Crystal record: TaHf2AlB8 (P6/mmm)

This crystal was modelled from TaNb2AlB8 (P6/mmm; itself a constructed crystal) by replacing Nb by Hf.

Method
The geometry is from r2SCAN (our DFT code, 500 eV cutoff) under symmetry constraints. Values from PBEsol (our DFT code) follow a separate relaxation.

Computing times, on virtual CPUs of a shared Intel Xeon server
Method | k-points | One run
r2SCAN (our DFT code) | 11×11×2 | 52 s on 1 CPU
PBEsol (our DFT code) | 11×11×2 | 35 s on 1 CPU
MS-PBEl (VASP) | 11×11×2 | not given
MS2 (GPAW) | 11×11×2 | not given
HSE06 (our DFT code) | 10×10×2 | 44 s on 4 CPUs
HISS+SOC (our DFT code) | 10×10×2 | 2.3 min on 12 CPUs
One run is the wall time to compute the 12-atom cell from scratch, at fixed geometry with those k-points, plus any analysis of its bands, orbitals and charges, which differs between methods.

The resistivity is only the part that phonons cause in a perfect, ordered crystal, by the Boltzmann equation with harmonic phonons and no thermal expansion. In tests, half of 74 compounds measured 1.1 to 2 times r2SCAN's value, or 1.2 to 2.1 times PBEsol's, in part from their defects. A quarter measured more, carbides often several times as much, and a few about a third less than was computed. Spin-orbit coupling is left out, and can matter with Hf or Ta: in tests with Ta, W, Re, Ir and Pt, leaving it out put the resistivity 4 to 36% low. The mean over directions is the inverse of the mean conductivity, and is near a polycrystal's value.

Structure
The crystal is hexagonal, P6/mmm (No. 191), with a = 3.082 Å, c = 13.648 Å. Its sites are B 4h (1/3, 2/3, 0.1218), 4h (1/3, 2/3, 0.3820); Al 1b (0, 0, 1/2); Hf 2e (0, 0, 0.2474); Ta 1a (0, 0, 0).

Stability
At 0 K, r2SCAN finds no imaginary vibration in a supercell of 600 atoms.

Properties
Property | Method and value
Formation energy (eV/atom) | r2SCAN gives −0.691, PBEsol gives −0.710
Volume per atom (Å³) | r2SCAN gives 9.36, PBEsol gives 9.26
Resistivity from phonons at 300 K (mean over directions), in μΩ cm | r2SCAN gives 13.9, PBEsol gives 13.1
Bulk modulus (GPa) | PBEsol gives 246

It has no band gap in r2SCAN, and the states at the Fermi level are mainly Hf d, B p and Ta d. It has none in HSE06 or HISS+SOC either.